Relaxed surfaces of Ni8SnGeZn6 (C2/m)

Miller indices refer to the conventional cell with roughly a = 8.4 Å, b = 5.5 Å, c = 16.7 Å, beta = 92.0°. A slab's termination, or an adsorbate's site, needn't be the most stable one. Unless it was free, the lattice is the bulk crystal's, which may come from another functional.

A (001) slab with H added as an adsorbate (Ge6HNi48Sn6Zn36), relaxed in r2SCAN with the first 48 atoms held:
97
Lattice="7.0927 4.6062 0 -0.9408 9.2125 0 0 0 28.9129" pbc="T T F"
Sn 1.036 0.673 5.608
Sn 3.086 5.279 5.608
Sn 5.137 9.885 5.608
Zn 4.609 2.993 5.954
Zn 1.618 7.6 5.954
Zn 6.66 7.6 5.954
Ni 2.086 2.971 6.168
Ni 0.571 5.304 6.168
Ni 5.614 5.304 6.168
Ni 4.137 7.577 6.168
Ni 2.622 9.91 6.168
Ni 6.188 12.184 6.168
Ni 0.138 1.725 8.018
Ni 3.683 4.031 8.018
Ni 2.189 6.331 8.018
Ni 0.691 8.637 8.018
Ni 5.734 8.637 8.018
Ni 4.239 10.938 8.018
Zn 1.14 4.015 8.148
Zn 6.182 4.015 8.148
Zn 3.19 8.621 8.148
Zn 2.632 1.71 8.178
Zn -0.359 6.316 8.178
Zn 4.683 6.316 8.178
Zn 0.65 0.422 10.063
Zn 4.12 2.676 10.086
Zn 2.7 5.028 10.063
Zn 1.129 7.282 10.086
Zn 6.171 7.282 10.086
Zn 4.751 9.634 10.063
Ni 1.581 2.719 10.2
Ni 0.135 4.944 10.2
Ni 5.177 4.944 10.2
Ni 3.631 7.325 10.2
Ni 2.186 9.551 10.2
Ni 5.682 11.931 10.2
Ni -0.137 1.49 12.179
Zn 2.428 1.577 12.184
Ge 0.847 3.825 12.192
Ge 5.89 3.825 12.192
Ni 3.356 3.875 12.179
Ni 1.913 6.096 12.179
Zn -0.564 6.183 12.184
Zn 4.478 6.183 12.184
Ge 2.898 8.431 12.192
Ni 0.364 8.481 12.179
Ni 5.406 8.481 12.179
Ni 3.964 10.702 12.179
Zn 4.369 2.842 14.236
Ni 1.891 2.925 14.236
Ni 0.452 5.147 14.234
Ni 5.492 5.145 14.236
Ge 2.957 5.199 14.224
Zn 1.379 7.445 14.235
Zn 6.423 7.442 14.236
Ni 3.944 7.532 14.232
Ge -0.031 9.799 14.224
Ni 2.503 9.752 14.232
Ge 5.012 9.804 14.221
Ni 5.996 12.138 14.234
Ni 0.187 1.686 16.223
Ni 3.667 4.091 16.223
Ni 2.231 6.305 16.223
Ni 0.684 8.687 16.223
Ni 5.727 8.689 16.211
Ni 4.285 10.91 16.211
Zn 1.108 3.995 16.349
Zn 6.151 3.994 16.349
Zn -0.307 6.35 16.328
Zn 4.734 6.353 16.321
Zn 3.161 8.602 16.346
Zn 1.746 10.953 16.321
Zn 4.152 2.711 18.225
Zn 1.163 7.304 18.248
Zn 6.216 7.297 18.225
Zn 2.64 5.021 18.292
Zn -0.322 9.583 18.292
Zn 4.707 9.606 18.263
Ni 1.615 2.68 18.383
Ni 0.108 4.981 18.39
Ni 5.156 4.992 18.383
Ni 3.658 7.293 18.394
Ni 2.168 9.588 18.394
Ni 5.704 11.892 18.39
Ni 3.266 3.755 20.247
Ni 6.809 6.063 20.247
Ni 5.366 8.327 20.236
Ni 3.806 10.728 20.236
Ni 1.737 6.117 20.331
Ni 0.312 8.311 20.331
Zn 4.277 6.057 20.457
Zn 6.274 10.623 20.452
Zn 1.29 10.656 20.457
Sn 0.772 3.753 20.796
Sn 5.793 3.785 20.796
Sn 2.887 8.424 20.77
H 0.667 6.982 21.23

A (001) slab with O added as an adsorbate (Ge6Ni48OSn6Zn36), relaxed in r2SCAN with the first 48 atoms held:
97
Lattice="7.0927 4.6062 0 -0.9408 9.2125 0 0 0 28.9129" pbc="T T F"
Sn 1.036 0.673 5.608
Sn 3.086 5.279 5.608
Sn 5.137 9.885 5.608
Zn 4.609 2.993 5.954
Zn 1.618 7.6 5.954
Zn 6.66 7.6 5.954
Ni 2.086 2.971 6.168
Ni 0.571 5.304 6.168
Ni 5.614 5.304 6.168
Ni 4.137 7.577 6.168
Ni 2.622 9.91 6.168
Ni 6.188 12.184 6.168
Ni 0.138 1.725 8.018
Ni 3.683 4.031 8.018
Ni 2.189 6.331 8.018
Ni 0.691 8.637 8.018
Ni 5.734 8.637 8.018
Ni 4.239 10.938 8.018
Zn 1.14 4.015 8.148
Zn 6.182 4.015 8.148
Zn 3.19 8.621 8.148
Zn 2.632 1.71 8.178
Zn -0.359 6.316 8.178
Zn 4.683 6.316 8.178
Zn 0.65 0.422 10.063
Zn 4.12 2.676 10.086
Zn 2.7 5.028 10.063
Zn 1.129 7.282 10.086
Zn 6.171 7.282 10.086
Zn 4.751 9.634 10.063
Ni 1.581 2.719 10.2
Ni 0.135 4.944 10.2
Ni 5.177 4.944 10.2
Ni 3.631 7.325 10.2
Ni 2.186 9.551 10.2
Ni 5.682 11.931 10.2
Ni -0.137 1.49 12.179
Zn 2.428 1.577 12.184
Ge 0.847 3.825 12.192
Ge 5.89 3.825 12.192
Ni 3.356 3.875 12.179
Ni 1.913 6.096 12.179
Zn -0.564 6.183 12.184
Zn 4.478 6.183 12.184
Ge 2.898 8.431 12.192
Ni 0.364 8.481 12.179
Ni 5.406 8.481 12.179
Ni 3.964 10.702 12.179
Ni 1.901 2.941 14.237
Zn 4.381 2.85 14.234
Ni 5.511 5.147 14.237
Ge 2.966 5.211 14.222
Zn 6.436 7.449 14.234
Zn 1.393 7.453 14.235
Ni 3.954 7.538 14.229
Ge -0.016 9.803 14.222
Ni 2.512 9.759 14.229
Ge 5.025 9.812 14.214
Ni 0.462 5.161 14.251
Ni 6.013 12.142 14.251
Ni 0.263 1.722 16.21
Ni 3.731 4.146 16.21
Ni 2.295 6.36 16.226
Ni 0.76 8.723 16.226
Ni 5.79 8.74 16.2
Ni 4.356 10.947 16.2
Zn 4.803 6.395 16.305
Zn 3.234 8.649 16.344
Zn 1.812 10.999 16.305
Zn 1.162 4.044 16.371
Zn -0.244 6.391 16.368
Zn 5.277 13.236 16.371
Zn 4.217 2.768 18.193
Zn 6.295 7.333 18.193
Zn 2.694 5.071 18.287
Zn 1.23 7.348 18.287
Zn -0.254 9.612 18.287
Zn 4.774 9.649 18.277
Ni 1.685 2.707 18.371
Ni 5.209 5.045 18.371
Ni 3.736 7.333 18.375
Ni 2.236 9.644 18.375
Ni 0.162 5.025 18.453
Ni 5.767 11.923 18.453
Ni 3.264 3.77 20.222
Ni 6.822 6.055 20.222
Ni 5.416 8.277 20.21
Ni 3.782 10.794 20.21
Ni 1.797 6.105 20.386
Zn 4.29 6.071 20.449
Ni 0.325 8.371 20.386
Zn 1.308 10.663 20.449
Zn 6.155 10.546 20.598
Sn 2.955 8.468 20.74
Sn 0.796 3.721 20.781
Sn 5.774 3.82 20.781
O 0.489 6.867 21.481
